Relaxed structures from a DFT study of the Al-terminated θ-CuAl2(110) / 8.2 O atoms per nm² / Al2-terminated θ-CuAl2(110) junction

They can include metastable forms and reference structures, such as a clean host or a free molecule. Learned potentials proposed many of the starting structures, and made any amorphous part.

The stack (Al66Cu36O5), relaxed in r2SCAN under constraints:
107
Lattice="8.3567 0 0 -4.0469 7.3115 0 0 0 39" pbc="T T F"
Al 3.536 1.273 6.5
Al -0.599 3.71 6.5
Al 3.624 6.147 6.5
Cu 1.425 0.054 7.27
Cu -0.642 1.273 7.27
Cu 5.647 2.491 7.27
Cu 3.58 3.71 7.27
Cu 1.512 4.929 7.27
Cu -0.555 6.147 7.27
Al 5.603 0.054 8.041
Al 1.469 2.491 8.041
Al -2.666 4.929 8.041
Al 0 0 9.392
Al 2.85 0.109 9.392
Al 4.222 2.437 9.392
Al -1.285 2.546 9.392
Al 0.088 4.874 9.392
Al 2.937 4.983 9.392
Al 5.603 0.054 10.744
Al 1.469 2.491 10.744
Al -2.666 4.929 10.744
Cu 1.43 0.057 11.521
Cu -0.637 1.274 11.517
Cu 5.647 2.479 11.494
Cu 3.582 3.705 11.501
Cu 1.505 4.938 11.486
Cu -0.557 6.15 11.504
Al -0.613 3.717 12.224
Al 3.621 6.15 12.206
Al 3.542 1.266 12.255
Al 2.064 3.617 13.524
Al 6.306 1.198 13.622
Al 5.06 3.776 13.572
Al 0.875 6.182 13.631
Al 0.78 1.26 13.683
Al -1.949 6.107 13.66
Al 3.558 1.131 14.936
Al -0.612 3.692 14.916
Al 3.637 6.225 14.88
Cu 5.66 2.436 15.725
Al 3.551 3.688 15.741
Cu -0.637 1.249 15.809
Cu 1.525 4.917 15.764
Cu -0.524 6.115 15.817
Cu -2.637 7.269 15.898
Al 5.686 0.002 16.612
Al 1.395 2.4 16.607
Al -2.58 4.894 16.608
O 4.138 4.189 17.456
O 2.649 1.996 18.045
Cu -0.054 0.138 18.093
Al 2.8 0.109 18.065
O 4.712 0.557 18.121
Al -1.266 2.48 18.077
O 0.469 3.154 18.083
Al 0.152 4.979 18.095
Al 4.428 2.458 18.208
O -1.686 4.411 18.16
Al 3.056 5.364 18.374
Al 1.553 2.537 19.543
Al 5.676 0.126 19.676
Al -2.511 4.945 19.777
Cu 1.502 0.093 20.279
Cu 1.58 4.975 20.325
Cu -0.57 1.325 20.353
Cu 5.708 2.529 20.385
Cu -0.471 6.197 20.396
Cu 3.658 3.767 20.455
Al 3.72 6.207 21.134
Al 3.598 1.314 21.246
Al -0.497 3.732 21.265
Al 6.363 1.258 22.504
Al 0.846 1.352 22.475
Al 2.213 3.699 22.518
Al 5.078 3.815 22.535
Al -1.904 6.16 22.5
Al 0.944 6.239 22.508
Al 3.605 1.321 23.913
Al -0.535 3.767 23.915
Al 3.687 6.2 23.883
Cu 1.49 0.106 24.618
Cu -0.578 1.325 24.618
Cu 5.712 2.543 24.618
Cu 3.645 3.762 24.618
Cu 1.577 4.98 24.618
Cu -0.49 6.199 24.618
Al 5.668 0.106 25.388
Al 1.534 2.543 25.388
Al -2.601 4.98 25.388
Al 0.065 0.052 26.739
Al 2.915 0.16 26.739
Al 4.287 2.489 26.739
Al -1.22 2.597 26.739
Al 0.153 4.926 26.739
Al 3.002 5.035 26.739
Al 5.668 0.106 28.091
Al 1.534 2.543 28.091
Al -2.601 4.98 28.091
Cu 1.49 0.106 28.861
Cu -0.578 1.325 28.861
Cu 5.712 2.543 28.861
Cu 3.645 3.762 28.861
Cu 1.577 4.98 28.861
Cu -0.49 6.199 28.861
Al 3.601 1.325 29.632
Al -0.534 3.762 29.632
Al 3.688 6.199 29.632

The stack (Al70Cu38O5), relaxed in r2SCAN under constraints:
113
Lattice="8.3567 0 0 -4.0469 7.3115 0 0 0 39" pbc="T T F"
Al 3.536 1.273 6.5
Al -0.599 3.71 6.5
Al 3.624 6.147 6.5
Cu 1.425 0.054 7.27
Cu -0.642 1.273 7.27
Cu 5.647 2.491 7.27
Cu 3.58 3.71 7.27
Cu 1.512 4.929 7.27
Cu -0.555 6.147 7.27
Al 5.603 0.054 8.041
Al 1.469 2.491 8.041
Al -2.666 4.929 8.041
Al 0 0 9.392
Al 2.85 0.109 9.392
Al 4.222 2.437 9.392
Al -1.285 2.546 9.392
Al 0.088 4.874 9.392
Al 2.937 4.983 9.392
Al 5.603 0.054 10.744
Al 1.469 2.491 10.744
Al -2.666 4.929 10.744
Cu 1.436 0.063 11.498
Cu -0.636 1.293 11.498
Cu 5.644 2.494 11.506
Cu 3.576 3.694 11.503
Cu 1.5 4.921 11.485
Cu -0.556 6.149 11.527
Al 3.622 6.151 12.072
Al 3.52 1.277 12.279
Al -0.588 3.713 12.263
Al 6.292 1.2 13.565
Al 0.794 1.319 13.616
Al 2.162 3.662 13.614
Al 5.002 3.766 13.588
Al -1.957 6.138 13.642
Al 0.838 6.154 13.619
Al 3.626 6.122 14.624
Al -0.552 3.69 14.927
Al 3.47 1.304 14.977
Cu 5.629 2.475 15.637
Cu -0.634 1.259 15.712
Cu 1.535 4.902 15.741
Cu 1.427 0.046 15.803
Cu 3.578 3.701 15.835
Cu -0.548 6.128 15.926
Al 5.607 0.039 16.056
Al -2.694 4.901 16.118
Al 1.484 2.516 16.529
Cu 3.599 6.162 17.003
Al 6.78 2.234 17.75
Al 0.254 4.753 17.889
Cu 0.414 0.796 17.95
Al -1.306 7.167 18.013
Al 3.341 4.206 18.327
O -1.19 3.783 18.535
O 6.003 1.21 19.017
O 3.293 1.267 18.985
Al 2.83 6.929 19.228
Al 1.745 2.293 19.334
O -2.002 6.185 19.393
O 4.663 3.598 19.639
Al 4.642 1.709 20.035
Al -2.042 4.474 19.953
Al 1.298 4.988 20.381
Al -3.13 7.233 20.366
Al 3.635 3.996 21.368
Cu 3.362 6.399 21.717
Al -0.784 1.633 21.795
Cu 1.394 2.827 21.831
Al -0.663 6.519 21.872
Cu -0.694 4.093 22.012
Cu 5.462 0.416 22.12
Cu 3.461 1.669 22.2
Cu -2.818 5.345 22.242
Al 5.533 2.904 23.018
Al 1.322 0.468 23.058
Al 1.466 5.228 23.086
Al 6.883 0.442 24.232
Al -0.069 2.849 24.214
Al 2.744 2.906 24.24
Al 4.05 0.378 24.302
Al -1.382 5.345 24.29
Al 4.117 5.255 24.252
Al 1.277 0.428 25.683
Al 5.494 2.871 25.664
Al 1.37 5.3 25.7
Cu 5.455 0.432 26.357
Cu 3.388 1.65 26.357
Cu 1.32 2.869 26.357
Cu -0.747 4.087 26.357
Cu -2.814 5.306 26.357
Cu 3.475 6.525 26.357
Al -0.791 1.65 27.127
Al 3.431 4.087 27.127
Al -0.703 6.525 27.127
Al 1.963 1.596 28.479
Al 4.812 1.705 28.479
Al -2.172 4.033 28.479
Al 0.678 4.142 28.479
Al 2.05 6.47 28.479
Al -3.457 6.579 28.479
Al -0.791 1.65 29.83
Al 3.431 4.087 29.83
Al -0.703 6.525 29.83
Cu 5.455 0.432 30.601
Cu 3.388 1.65 30.601
Cu 1.32 2.869 30.601
Cu -0.747 4.087 30.601
Cu -2.814 5.306 30.601
Cu 3.475 6.525 30.601
Al 1.276 0.432 31.371
Al 5.499 2.869 31.371
Al 1.364 5.306 31.371

The stack (Al66Cu36O5), relaxed in r2SCAN under constraints:
107
Lattice="8.3567 0 0 -4.0469 7.3115 0 0 0 39" pbc="T T F"
Al 3.536 1.273 6.5
Al -0.599 3.71 6.5
Al 3.624 6.147 6.5
Cu 1.425 0.054 7.27
Cu -0.642 1.273 7.27
Cu 5.647 2.491 7.27
Cu 3.58 3.71 7.27
Cu 1.512 4.929 7.27
Cu -0.555 6.147 7.27
Al 5.603 0.054 8.041
Al 1.469 2.491 8.041
Al -2.666 4.929 8.041
Al 0 0 9.392
Al 2.85 0.109 9.392
Al 4.222 2.437 9.392
Al -1.285 2.546 9.392
Al 0.088 4.874 9.392
Al 2.937 4.983 9.392
Al 5.603 0.054 10.744
Al 1.469 2.491 10.744
Al -2.666 4.929 10.744
Cu 1.429 0.057 11.514
Cu -0.638 1.269 11.518
Cu 5.655 2.478 11.494
Cu 3.581 3.709 11.489
Cu 1.506 4.938 11.503
Cu -0.555 6.151 11.508
Al 3.546 1.272 12.213
Al -0.6 3.706 12.239
Al 3.627 6.144 12.207
Al 5.054 3.776 13.55
Al 2.113 3.629 13.553
Al -1.963 6.104 13.639
Al 0.898 6.2 13.639
Al 6.283 1.236 13.66
Al 0.76 1.312 13.66
Al 3.563 1.195 14.861
Al -0.598 3.695 14.915
Al 3.647 6.245 14.869
Cu 1.447 0.071 15.783
Cu 5.619 2.541 15.821
Al 3.59 3.757 15.783
Cu 1.538 4.913 15.792
Cu -0.542 6.134 15.773
Cu -0.681 1.238 15.88
Al 5.598 0.022 16.486
Al 1.45 2.429 16.592
Al -2.573 4.998 16.616
Al 2.906 0.043 18.043
O 2.613 1.876 18.036
O 4.674 5.524 18.034
Al 4.285 7.286 18.045
O 4.743 0.571 18.064
Al -1.289 2.499 18.066
O 0.487 3.045 18.079
O -1.57 4.34 18.07
Al 0.222 4.904 18.067
Cu 2.671 5.136 18.093
Al 4.353 2.428 18.169
Al 1.556 2.48 19.534
Al -2.675 4.924 19.508
Al 1.578 7.304 19.616
Cu -0.634 1.198 20.231
Cu 1.465 0.052 20.287
Cu 5.693 2.488 20.321
Cu 1.542 4.915 20.324
Cu -0.55 6.122 20.32
Cu 3.618 3.688 20.358
Al 3.586 1.243 21.2
Al -0.571 3.685 21.186
Al 3.671 6.108 21.162
Al 6.323 1.203 22.443
Al 0.786 1.296 22.423
Al -1.957 6.094 22.448
Al 0.892 6.19 22.447
Al 2.171 3.63 22.453
Al 5.042 3.748 22.461
Al 3.559 1.262 23.866
Al -0.582 3.7 23.863
Al 3.644 6.144 23.86
Cu 1.443 0.047 24.562
Cu -0.625 1.265 24.562
Cu 5.665 2.484 24.562
Cu 3.598 3.702 24.562
Cu 1.53 4.921 24.562
Cu -0.537 6.14 24.562
Al 5.621 0.047 25.333
Al 1.486 2.484 25.333
Al -2.648 4.921 25.333
Al 2.867 0.101 26.684
Al 4.24 2.43 26.684
Al -1.267 2.538 26.684
Al 0.105 4.867 26.684
Al 2.955 4.975 26.684
Al -4.029 7.304 26.684
Al 5.621 0.047 28.036
Al 1.486 2.484 28.036
Al -2.648 4.921 28.036
Cu 1.443 0.047 28.806
Cu -0.625 1.265 28.806
Cu 5.665 2.484 28.806
Cu 3.598 3.702 28.806
Cu 1.53 4.921 28.806
Cu -0.537 6.14 28.806
Al 3.554 1.265 29.576
Al -0.581 3.702 29.576
Al 3.641 6.14 29.576

The stack (Al68Cu37O5), relaxed in r2SCAN under constraints:
110
Lattice="8.3567 0 0 -4.0469 7.3115 0 0 0 39" pbc="T T F"
Al 3.536 1.273 6.5
Al -0.599 3.71 6.5
Al 3.624 6.147 6.5
Cu 1.425 0.054 7.27
Cu -0.642 1.273 7.27
Cu 5.647 2.491 7.27
Cu 3.58 3.71 7.27
Cu 1.512 4.929 7.27
Cu -0.555 6.147 7.27
Al 5.603 0.054 8.041
Al 1.469 2.491 8.041
Al -2.666 4.929 8.041
Al 0 0 9.392
Al 2.85 0.109 9.392
Al 4.222 2.437 9.392
Al -1.285 2.546 9.392
Al 0.088 4.874 9.392
Al 2.937 4.983 9.392
Al 5.603 0.054 10.744
Al 1.469 2.491 10.744
Al -2.666 4.929 10.744
Cu 1.425 0.062 11.493
Cu -0.646 1.274 11.499
Cu 5.647 2.493 11.497
Cu 3.574 3.701 11.488
Cu 1.504 4.933 11.501
Cu -0.56 6.15 11.497
Al 3.615 6.144 12.224
Al 3.548 1.27 12.276
Al -0.6 3.709 12.27
Al 6.278 1.233 13.61
Al 0.751 1.317 13.602
Al 2.12 3.68 13.586
Al 4.98 3.764 13.581
Al -1.978 6.077 13.585
Al 0.848 6.192 13.612
Al 3.535 6.212 14.903
Al 3.531 1.238 14.991
Al -0.545 3.689 14.983
Cu 1.392 0.02 15.625
Cu 3.489 3.723 15.632
Cu 5.637 2.493 15.688
Cu -0.655 1.289 15.813
Cu 1.481 4.971 15.83
Cu -0.573 6.129 15.753
Al -2.731 4.939 16.253
Al 1.528 2.415 16.44
Al 5.561 0.104 16.469
Cu 4.494 3.146 17.741
Al 3.183 5.117 17.816
Al 6.814 2.674 17.909
Al 1.144 0.072 18.016
O 1.466 1.904 18.248
Al 0.147 5.637 18.152
O 1.175 7.288 18.379
O -0.45 3.962 18.488
O 1.766 4.807 19.045
O -1.276 6.935 18.96
Al 3.956 1.174 19.101
Al 6.942 0.232 19.21
Al 0.896 3.151 19.398
Al 4.782 3.706 19.992
Al 2.404 4.819 20.877
Al -1.576 6.964 20.887
Al 6.764 2.187 21.016
Cu 2.542 2.283 21.408
Cu 4.617 5.818 21.514
Cu 4.542 1.034 21.563
Cu -1.697 4.578 21.64
Cu 2.587 7.123 21.645
Cu 0.446 3.408 21.726
Al 0.495 0.936 22.319
Al 0.421 5.89 22.37
Al 4.554 3.416 22.636
Al 3.125 0.966 23.692
Al 5.952 1.034 23.731
Al 1.85 3.481 23.747
Al 3.217 5.842 23.721
Al -2.317 5.903 23.718
Al -1.007 3.355 23.763
Al 0.362 0.995 25.053
Al 0.453 5.87 25.06
Al 4.584 3.431 25.245
Cu 4.539 0.994 25.834
Cu 2.471 2.213 25.834
Cu 0.404 3.432 25.834
Cu -1.663 4.65 25.834
Cu 4.626 5.869 25.834
Cu 2.559 7.087 25.834
Al 6.65 2.213 26.605
Al 2.515 4.65 26.605
Al -1.619 7.087 26.605
Al 1.047 2.159 27.956
Al 3.896 2.267 27.956
Al 5.269 4.596 27.956
Al -0.238 4.704 27.956
Al 1.134 7.033 27.956
Al 3.984 7.142 27.956
Al 6.65 2.213 29.308
Al 2.515 4.65 29.308
Al -1.619 7.087 29.308
Cu 4.539 0.994 30.078
Cu 2.471 2.213 30.078
Cu 0.404 3.432 30.078
Cu -1.663 4.65 30.078
Cu 4.626 5.869 30.078
Cu 2.559 7.087 30.078
Al 0.36 0.994 30.848
Al 4.583 3.432 30.848
Al 0.448 5.869 30.848

One of the parted halves (Al36Cu18O5), relaxed in r2SCAN with the first 27 atoms held:
59
Lattice="8.3567 0 0 -4.0469 7.3115 0 0 0 39" pbc="T T F"
Cu 1.422 0.063 24.486
Cu -0.646 1.282 24.486
Cu 5.644 2.501 24.486
Cu 3.576 3.719 24.486
Cu 1.509 4.938 24.486
Cu -0.558 6.156 24.486
Al 5.6 0.063 25.256
Al 1.465 2.501 25.256
Al -2.669 4.938 25.256
Al -0.003 0.009 26.608
Al 2.846 0.118 26.608
Al 4.219 2.446 26.608
Al -1.288 2.555 26.608
Al 0.084 4.883 26.608
Al 2.934 4.992 26.608
Al 5.6 0.063 27.959
Al 1.465 2.501 27.959
Al -2.669 4.938 27.959
Cu 1.422 0.063 28.73
Cu -0.646 1.282 28.73
Cu 5.644 2.501 28.73
Cu 3.576 3.719 28.73
Cu 1.509 4.938 28.73
Cu -0.558 6.156 28.73
Al 3.533 1.282 29.5
Al -0.602 3.719 29.5
Al 3.62 6.156 29.5
O -0.75 6.957 17.08
O 0.619 1.085 17.153
O 3.296 2.607 17.407
O 0.632 4.08 17.375
O 3.25 5.693 17.361
Al 2.397 1.007 17.627
Al -0.411 2.547 17.697
Al 2.461 4.228 17.873
Al 5.129 2.657 17.989
Al -0.296 5.558 17.976
Al 4.103 6.999 18.123
Al -2.611 4.909 19.549
Al 5.571 0.126 19.708
Cu 1.451 0.067 20.071
Cu -0.673 1.346 20.08
Al 1.473 2.53 20.084
Cu 3.594 3.791 20.279
Cu 1.556 4.992 20.255
Cu -0.534 6.117 20.312
Cu 5.565 2.5 20.394
Al 3.676 6.216 21.029
Al 3.532 1.237 21.119
Al -0.677 3.735 21.107
Al 0.724 1.25 22.36
Al 6.302 1.239 22.386
Al 2.149 3.67 22.434
Al 5.005 3.811 22.422
Al -1.978 6.139 22.358
Al 0.879 6.207 22.406
Al 3.63 6.161 23.718
Al 3.538 1.273 23.763
Al -0.616 3.724 23.76

One of the parted halves (Al36Cu18O5), relaxed in r2SCAN with the first 21 atoms held:
59
Lattice="8.3567 0 0 -4.0469 7.3115 0 0 0 39" pbc="T T F"
Al 3.536 1.273 6.5
Al -0.599 3.71 6.5
Al 3.624 6.147 6.5
Cu 1.425 0.054 7.27
Cu -0.642 1.273 7.27
Cu 5.647 2.491 7.27
Cu 3.58 3.71 7.27
Cu 1.512 4.929 7.27
Cu -0.555 6.147 7.27
Al 5.603 0.054 8.041
Al 1.469 2.491 8.041
Al -2.666 4.929 8.041
Al 0 0 9.392
Al 2.85 0.109 9.392
Al 4.222 2.437 9.392
Al -1.285 2.546 9.392
Al 0.088 4.874 9.392
Al 2.937 4.983 9.392
Al 5.603 0.054 10.744
Al 1.469 2.491 10.744
Al -2.666 4.929 10.744
Cu 1.426 0.046 11.486
Cu -0.635 1.281 11.51
Cu 5.645 2.476 11.49
Cu 3.588 3.713 11.486
Cu 1.509 4.918 11.51
Cu -0.542 6.156 11.491
Al 3.54 1.271 12.227
Al 3.62 6.15 12.206
Al -0.605 3.714 12.26
Al 6.312 1.208 13.634
Al 0.786 1.302 13.606
Al 2.18 3.667 13.607
Al 5.068 3.725 13.579
Al -1.913 6.056 13.579
Al 0.891 6.188 13.633
Al 3.667 6.123 14.886
Al 3.54 1.272 14.957
Al -0.442 3.62 15.008
Cu 1.514 0.039 15.611
Cu 3.637 3.641 15.613
Cu -0.593 1.161 15.808
Cu 5.779 2.539 15.781
Cu 1.636 4.943 15.81
Cu -0.53 6.01 15.782
Al 5.557 0.084 16.49
Al -2.723 4.964 16.456
Al 1.892 2.246 17.554
Al 3.106 4.754 17.823
Al -3.762 7.28 17.82
O 4.642 0.623 18.057
Al -1.063 2.187 18.054
Al 4.842 2.382 18.109
Al 0.514 4.86 18.058
O 4.695 5.519 18.097
Al -0.848 6.908 18.108
O 0.453 3.093 18.313
O 1.832 0.65 18.506
O 3.26 3.07 18.509

One of the parted halves (Al31Cu18), relaxed in r2SCAN with the first 21 atoms held:
49
Lattice="8.3567 0 0 -4.0469 7.3115 0 0 0 39" pbc="T T F"
Al 3.536 1.273 6.5
Al -0.599 3.71 6.5
Al 3.624 6.147 6.5
Cu 1.425 0.054 7.27
Cu -0.642 1.273 7.27
Cu 5.647 2.491 7.27
Cu 3.58 3.71 7.27
Cu 1.512 4.929 7.27
Cu -0.555 6.147 7.27
Al 5.603 0.054 8.041
Al 1.469 2.491 8.041
Al -2.666 4.929 8.041
Al 0 0 9.392
Al 2.85 0.109 9.392
Al 4.222 2.437 9.392
Al -1.285 2.546 9.392
Al 0.088 4.874 9.392
Al 2.937 4.983 9.392
Al 5.603 0.054 10.744
Al 1.469 2.491 10.744
Al -2.666 4.929 10.744
Cu 1.442 0.077 11.498
Cu -0.633 1.299 11.498
Cu 5.647 2.492 11.491
Cu 3.57 3.685 11.497
Cu 1.494 4.908 11.497
Cu -0.555 6.148 11.491
Al 3.624 6.147 12.093
Al 3.554 1.263 12.302
Al -0.617 3.722 12.301
Al 6.302 1.238 13.594
Al 0.773 1.314 13.62
Al 2.166 3.678 13.621
Al 4.992 3.753 13.592
Al -1.972 6.115 13.593
Al 0.864 6.187 13.591
Al 3.625 6.155 14.648
Al 3.524 1.288 15.043
Al -0.583 3.709 15.044
Cu 5.649 2.499 15.678
Cu -0.553 6.155 15.677
Cu 1.379 0.01 15.777
Cu -0.663 1.214 15.778
Cu 3.605 3.785 15.777
Cu 1.561 4.988 15.777
Al 1.471 2.499 16.141
Al 5.558 0.09 16.28
Al -2.616 4.909 16.28
Al 3.625 6.153 17.239

One of the parted halves (Al35Cu18O5), relaxed in r2SCAN with the first 27 atoms held:
58
Lattice="8.3567 0 0 -4.0469 7.3115 0 0 0 39" pbc="T T F"
Cu 1.422 0.063 24.486
Cu -0.646 1.282 24.486
Cu 5.644 2.501 24.486
Cu 3.576 3.719 24.486
Cu 1.509 4.938 24.486
Cu -0.558 6.156 24.486
Al 5.6 0.063 25.256
Al 1.465 2.501 25.256
Al -2.669 4.938 25.256
Al -0.003 0.009 26.608
Al 2.846 0.118 26.608
Al 4.219 2.446 26.608
Al -1.288 2.555 26.608
Al 0.084 4.883 26.608
Al 2.934 4.992 26.608
Al 5.6 0.063 27.959
Al 1.465 2.501 27.959
Al -2.669 4.938 27.959
Cu 1.422 0.063 28.73
Cu -0.646 1.282 28.73
Cu 5.644 2.501 28.73
Cu 3.576 3.719 28.73
Cu 1.509 4.938 28.73
Cu -0.558 6.156 28.73
Al 3.533 1.282 29.5
Al -0.602 3.719 29.5
Al 3.62 6.156 29.5
O 1.403 4.91 17.233
O 3.774 0.081 17.456
O 3.073 2.515 17.58
Al 4.691 1.671 17.683
O -1.37 4.481 17.841
O 4.196 5.442 17.823
Al 2.23 0.935 18.006
Al 2.785 4.282 18.023
Al 0.037 5.639 17.951
Al -1.345 2.636 18.108
Al 4.158 7.262 18.154
Al 5.585 4.953 18.996
Al 5.582 0.068 20.013
Cu -0.658 1.298 20.184
Cu 5.54 2.539 20.155
Cu -2.611 7.276 20.15
Cu 1.524 4.949 20.292
Cu 3.578 3.806 20.395
Cu -0.559 6.095 20.393
Al 3.328 1.362 20.963
Al -0.576 3.652 20.984
Al 3.726 6.166 21.06
Al 0.747 1.275 22.31
Al 6.33 1.302 22.378
Al 2.115 3.64 22.394
Al 5.022 3.748 22.397
Al -1.986 6.107 22.396
Al 0.88 6.242 22.448
Al 3.52 1.287 23.714
Al -0.607 3.711 23.757
Al 3.635 6.158 23.77

One of the parted halves (Al36Cu18O5), relaxed in r2SCAN with the first 21 atoms held:
59
Lattice="8.3567 0 0 -4.0469 7.3115 0 0 0 39" pbc="T T F"
Al 3.536 1.273 6.5
Al -0.599 3.71 6.5
Al 3.624 6.147 6.5
Cu 1.425 0.054 7.27
Cu -0.642 1.273 7.27
Cu 5.647 2.491 7.27
Cu 3.58 3.71 7.27
Cu 1.512 4.929 7.27
Cu -0.555 6.147 7.27
Al 5.603 0.054 8.041
Al 1.469 2.491 8.041
Al -2.666 4.929 8.041
Al 0 0 9.392
Al 2.85 0.109 9.392
Al 4.222 2.437 9.392
Al -1.285 2.546 9.392
Al 0.088 4.874 9.392
Al 2.937 4.983 9.392
Al 5.603 0.054 10.744
Al 1.469 2.491 10.744
Al -2.666 4.929 10.744
Cu 1.452 0.079 11.523
Cu -0.632 1.29 11.482
Cu 5.639 2.491 11.503
Cu 3.578 3.686 11.518
Cu 1.491 4.899 11.49
Cu -0.557 6.161 11.506
Al 3.62 6.145 12.042
Al -0.623 3.71 12.261
Al 3.546 1.298 12.378
Al 0.895 6.168 13.544
Al 0.799 1.333 13.613
Al 6.309 1.252 13.562
Al -1.995 6.028 13.599
Al 2.188 3.662 13.662
Al 4.965 3.665 13.713
Al 3.667 6.035 14.607
Al -0.635 3.7 14.928
Al 3.464 1.399 15.122
Cu -0.664 1.201 15.645
Cu -0.529 6.166 15.608
Cu 1.529 4.908 15.79
Cu -2.642 7.283 15.765
Al 5.604 0.041 15.926
Cu 5.673 2.534 16.001
Cu 3.607 3.824 16.113
Al 1.306 2.426 16.381
Al -2.405 4.927 16.73
Al 3.827 6.43 17.194
Al -0.051 5.886 18.015
Al -1.072 2.817 18.079
O 0.745 2.775 18.13
Al 4.548 2.059 18.202
O -1.337 4.642 18.256
Al 2.14 3.878 18.476
O 4.464 0.279 18.591
Al 2.123 7.066 19.01
O 3.458 3.012 19.122
O 1.366 5.363 19.08

One of the parted halves (Al30Cu18), relaxed in r2SCAN with the first 27 atoms held:
48
Lattice="8.3567 0 0 -4.0469 7.3115 0 0 0 39" pbc="T T F"
Cu 1.422 0.063 24.486
Cu -0.646 1.282 24.486
Cu 5.644 2.501 24.486
Cu 3.576 3.719 24.486
Cu 1.509 4.938 24.486
Cu -0.558 6.156 24.486
Al 5.6 0.063 25.256
Al 1.465 2.501 25.256
Al -2.669 4.938 25.256
Al -0.003 0.009 26.608
Al 2.846 0.118 26.608
Al 4.219 2.446 26.608
Al -1.288 2.555 26.608
Al 0.084 4.883 26.608
Al 2.934 4.992 26.608
Al 5.6 0.063 27.959
Al 1.465 2.501 27.959
Al -2.669 4.938 27.959
Cu 1.422 0.063 28.73
Cu -0.646 1.282 28.73
Cu 5.644 2.501 28.73
Cu 3.576 3.719 28.73
Cu 1.509 4.938 28.73
Cu -0.558 6.156 28.73
Al 3.533 1.282 29.5
Al -0.602 3.719 29.5
Al 3.62 6.156 29.5
Al 5.601 0.067 19.803
Al 1.467 2.504 19.802
Al -2.667 4.941 19.805
Cu 1.423 0.066 20.288
Cu -0.644 1.285 20.287
Cu 5.645 2.504 20.29
Cu 3.578 3.723 20.29
Cu 1.512 4.941 20.291
Cu -0.557 6.159 20.29
Al 3.533 1.285 20.985
Al -0.601 3.722 20.985
Al 3.621 6.16 20.984
Al 6.298 1.248 22.398
Al 0.769 1.319 22.399
Al 2.162 3.684 22.399
Al 4.99 3.756 22.4
Al -1.971 6.122 22.399
Al 0.858 6.195 22.4
Al 3.533 1.282 23.726
Al -0.602 3.719 23.727
Al 3.621 6.156 23.727

One of the parted halves (Al36Cu18O5), relaxed in r2SCAN with the first 27 atoms held:
59
Lattice="8.3567 0 0 -4.0469 7.3115 0 0 0 39" pbc="T T F"
Cu 1.422 0.063 24.486
Cu -0.646 1.282 24.486
Cu 5.644 2.501 24.486
Cu 3.576 3.719 24.486
Cu 1.509 4.938 24.486
Cu -0.558 6.156 24.486
Al 5.6 0.063 25.256
Al 1.465 2.501 25.256
Al -2.669 4.938 25.256
Al -0.003 0.009 26.608
Al 2.846 0.118 26.608
Al 4.219 2.446 26.608
Al -1.288 2.555 26.608
Al 0.084 4.883 26.608
Al 2.934 4.992 26.608
Al 5.6 0.063 27.959
Al 1.465 2.501 27.959
Al -2.669 4.938 27.959
Cu 1.422 0.063 28.73
Cu -0.646 1.282 28.73
Cu 5.644 2.501 28.73
Cu 3.576 3.719 28.73
Cu 1.509 4.938 28.73
Cu -0.558 6.156 28.73
Al 3.533 1.282 29.5
Al -0.602 3.719 29.5
Al 3.62 6.156 29.5
Al 4.571 1.446 17.101
O -0.098 7.02 17.219
O 1.53 4.542 17.318
O 2.865 1.903 17.535
O 0.035 2.08 17.696
O -1.475 4.473 17.748
Al 6.718 2.694 17.976
Al 0.073 5.387 17.951
Al 1.591 2.955 18.238
Al 2.937 5.388 18.249
Al -0.07 0.299 18.275
Al 2.607 0.283 18.34
Al -2.622 4.933 19.247
Al 5.652 0.049 19.863
Cu 3.571 3.785 20.069
Cu 5.639 2.526 20.186
Cu 1.429 4.85 20.233
Cu 1.356 0.023 20.302
Cu -0.581 6.177 20.291
Cu -0.68 1.265 20.494
Al 3.445 1.394 20.988
Al -0.636 3.714 21.081
Al 3.649 6.065 21.126
Al 2.186 3.717 22.347
Al 4.961 3.747 22.335
Al 6.205 1.226 22.437
Al 0.825 1.374 22.423
Al -1.989 6.06 22.401
Al 0.827 6.173 22.392
Al 3.531 1.279 23.701
Al -0.607 3.724 23.79
Al 3.622 6.152 23.789

One of the parted halves (Al31Cu18), relaxed in r2SCAN with the first 21 atoms held:
49
Lattice="8.3567 0 0 -4.0469 7.3115 0 0 0 39" pbc="T T F"
Al 3.536 1.273 6.5
Al -0.599 3.71 6.5
Al 3.624 6.147 6.5
Cu 1.425 0.054 7.27
Cu -0.642 1.273 7.27
Cu 5.647 2.491 7.27
Cu 3.58 3.71 7.27
Cu 1.512 4.929 7.27
Cu -0.555 6.147 7.27
Al 5.603 0.054 8.041
Al 1.469 2.491 8.041
Al -2.666 4.929 8.041
Al 0 0 9.392
Al 2.85 0.109 9.392
Al 4.222 2.437 9.392
Al -1.285 2.546 9.392
Al 0.088 4.874 9.392
Al 2.937 4.983 9.392
Al 5.603 0.054 10.744
Al 1.469 2.491 10.744
Al -2.666 4.929 10.744
Cu 1.424 0.054 11.491
Cu -0.653 1.247 11.498
Cu 5.629 2.471 11.498
Cu 3.579 3.71 11.491
Cu 1.53 4.95 11.498
Cu -0.545 6.173 11.498
Al -0.599 3.71 12.093
Al 3.517 1.284 12.302
Al 3.642 6.136 12.303
Al 6.298 1.235 13.62
Al 0.768 1.312 13.593
Al 2.16 3.674 13.592
Al 4.995 3.746 13.593
Al -1.969 6.108 13.593
Al 0.858 6.183 13.621
Al -0.602 3.71 14.649
Al 3.547 1.263 15.043
Al 3.607 6.154 15.043
Cu 1.422 0.053 15.679
Cu 3.577 3.708 15.678
Cu -0.623 1.338 15.777
Cu 5.691 2.542 15.776
Cu 1.462 4.875 15.777
Cu -0.58 6.079 15.777
Al 5.601 0.053 16.14
Al 1.513 2.462 16.279
Al -2.715 4.955 16.279
Al -0.601 3.708 17.239
